Relaxed crystal structures

La3CBi (Cmmm), relaxed in r2SCAN:
{"group": "Cmmm", "cell": {"a": 7.151, "b": 15.521, "c": 5.186}, "sites": [["La", "4e", 0.25, 0.25, 0], ["La", "4g", 0.2479, 0, 0], ["La", "4j", 0, 0.1341, 0.5], ["C", "4i", 0, 0.117, 0], ["Bi", "4j", 0, 0.3617, 0.5]]}

Ba3IrC (Pmmm), relaxed in r2SCAN:
{"group": "Pmmm", "cell": {"a": 4.242, "b": 3.888, "c": 11.901}, "sites": [["Ir", "1a", 0, 0, 0], ["C", "1e", 0, 0.5, 0], ["Ba", "2t", 0.5, 0.5, 0.1601], ["Ba", "1c", 0, 0, 0.5]]}

La3GeC (Pnma), relaxed in r2SCAN:
{"group": "Pnma", "cell": {"a": 8.363, "b": 4.156, "c": 14.761}, "sites": [["La", "4c", 0.0273, 0.25, 0.102], ["La", "4c", 0.1517, 0.25, 0.5024], ["La", "4c", 0.3017, 0.25, 0.7899], ["C", "4c", 0.1582, 0.25, 0.9369], ["Ge", "4c", 0.4111, 0.25, 0.1708]]}

La3CSb (Pnma), relaxed in r2SCAN:
{"group": "Pnma", "cell": {"a": 8.646, "b": 4.23, "c": 15.21}, "sites": [["La", "4c", 0.0233, 0.25, 0.0993], ["La", "4c", 0.1766, 0.25, 0.504], ["La", "4c", 0.2903, 0.25, 0.7977], ["C", "4c", 0.1533, 0.25, 0.939], ["Sb", "4c", 0.4151, 0.25, 0.17]]}

La3CBi (Pnma), relaxed in r2SCAN:
{"group": "Pnma", "cell": {"a": 8.749, "b": 4.25, "c": 15.414}, "sites": [["La", "4c", 0.0229, 0.25, 0.0979], ["La", "4c", 0.1801, 0.25, 0.5035], ["La", "4c", 0.2867, 0.25, 0.8007], ["C", "4c", 0.1516, 0.25, 0.9404], ["Bi", "4c", 0.4155, 0.25, 0.17]]}

Ac3CBi (Pnma), relaxed in r2SCAN:
{"group": "Pnma", "cell": {"a": 9.246, "b": 4.378, "c": 16.018}, "sites": [["Ac", "4c", 0.0213, 0.25, 0.0988], ["Ac", "4c", 0.1758, 0.25, 0.5057], ["Ac", "4c", 0.2903, 0.25, 0.7993], ["C", "4c", 0.1576, 0.25, 0.9413], ["Bi", "4c", 0.4145, 0.25, 0.1718]]}

La3SnC (Pnma), relaxed in r2SCAN:
{"group": "Pnma", "cell": {"a": 9.068, "b": 3.97, "c": 15.741}, "sites": [["La", "4c", 0.0273, 0.25, 0.0981], ["La", "4c", 0.1754, 0.25, 0.4986], ["La", "4c", 0.2805, 0.25, 0.8001], ["C", "4c", 0.1529, 0.25, 0.9428], ["Sn", "4c", 0.419, 0.25, 0.1684]]}

La3GeC (Pnma), relaxed in r2SCAN:
{"group": "Pnma", "cell": {"a": 7.454, "b": 10.262, "c": 7.051}, "sites": [["La", "4c", 0.4687, 0.25, 0.0822], ["La", "8d", 0.2981, 0.0418, 0.6973], ["C", "4b", 0, 0, 0.5], ["Ge", "4c", 0.0577, 0.25, 0.9776]]}

La3CSb (P4/mbm), relaxed in r2SCAN:
{"group": "P4/mbm", "cell": {"a": 7.304, "c": 5.237}, "sites": [["La", "2a", 0, 0, 0], ["La", "4h", 0.2182, 0.7182, 0.5], ["C", "2b", 0, 0, 0.5], ["Sb", "2d", 0, 0.5, 0]]}

La3CTe (Pnma), relaxed in PBEsol:
{"group": "Pnma", "cell": {"a": 8.733, "b": 4.012, "c": 14.959}, "sites": [["La", "4c", 0.0298, 0.25, 0.1004], ["La", "4c", 0.1769, 0.25, 0.5034], ["La", "4c", 0.2912, 0.25, 0.798], ["C", "4c", 0.1587, 0.25, 0.9422], ["Te", "4c", 0.4156, 0.25, 0.1734]]}

La3GaC (Pnma), relaxed in r2SCAN:
{"group": "Pnma", "cell": {"a": 7.403, "b": 10.351, "c": 7.177}, "sites": [["La", "4c", 0.4716, 0.25, 0.0842], ["La", "8d", 0.2849, 0.0426, 0.7095], ["C", "4b", 0, 0, 0.5], ["Ga", "4c", 0.0381, 0.25, 0.9817]]}

Y3GaC (Pnma), relaxed in r2SCAN:
{"group": "Pnma", "cell": {"a": 6.874, "b": 9.715, "c": 6.802}, "sites": [["Y", "4c", 0.4895, 0.25, 0.0556], ["Y", "8d", 0.2816, 0.0285, 0.7174], ["C", "4b", 0, 0, 0.5], ["Ga", "4c", 0.0233, 0.25, 0.9921]]}

La3AlC (Imma), relaxed in r2SCAN:
{"group": "Imma", "cell": {"a": 7.389, "b": 10.4, "c": 7.36}, "sites": [["La", "4e", 0, 0.25, 0.0572], ["La", "8g", 0.25, 0.5289, 0.25], ["Al", "4e", 0, 0.25, 0.5041], ["C", "4a", 0, 0, 0]]}

Y3GeC (Pnma), relaxed in PBEsol:
{"group": "Pnma", "cell": {"a": 6.95, "b": 9.551, "c": 6.515}, "sites": [["Y", "4c", 0.4758, 0.25, 0.0788], ["Y", "8d", 0.3024, 0.0398, 0.6941], ["C", "4b", 0, 0, 0.5], ["Ge", "4c", 0.0662, 0.25, 0.9721]]}

La3CSb (Cmmm), relaxed in r2SCAN:
{"group": "Cmmm", "cell": {"a": 7.067, "b": 15.456, "c": 5.145}, "sites": [["La", "4e", 0.25, 0.25, 0], ["La", "4g", 0.2514, 0, 0], ["La", "4j", 0, 0.1357, 0.5], ["C", "4i", 0, 0.1161, 0], ["Sb", "4j", 0, 0.3595, 0.5]]}

La3CAs (Pnma), relaxed in r2SCAN:
{"group": "Pnma", "cell": {"a": 8.331, "b": 4.117, "c": 14.658}, "sites": [["La", "4c", 0.0226, 0.25, 0.1024], ["La", "4c", 0.1583, 0.25, 0.5045], ["La", "4c", 0.3035, 0.25, 0.7892], ["C", "4c", 0.167, 0.25, 0.9373], ["As", "4c", 0.4111, 0.25, 0.1729]]}

La3GaC (Pnma), relaxed in PBEsol:
{"group": "Pnma", "cell": {"a": 7.322, "b": 10.187, "c": 7.03}, "sites": [["La", "4c", 0.4702, 0.25, 0.0836], ["La", "8d", 0.2858, 0.0409, 0.7078], ["C", "4b", 0, 0, 0.5], ["Ga", "4c", 0.0413, 0.25, 0.9778]]}
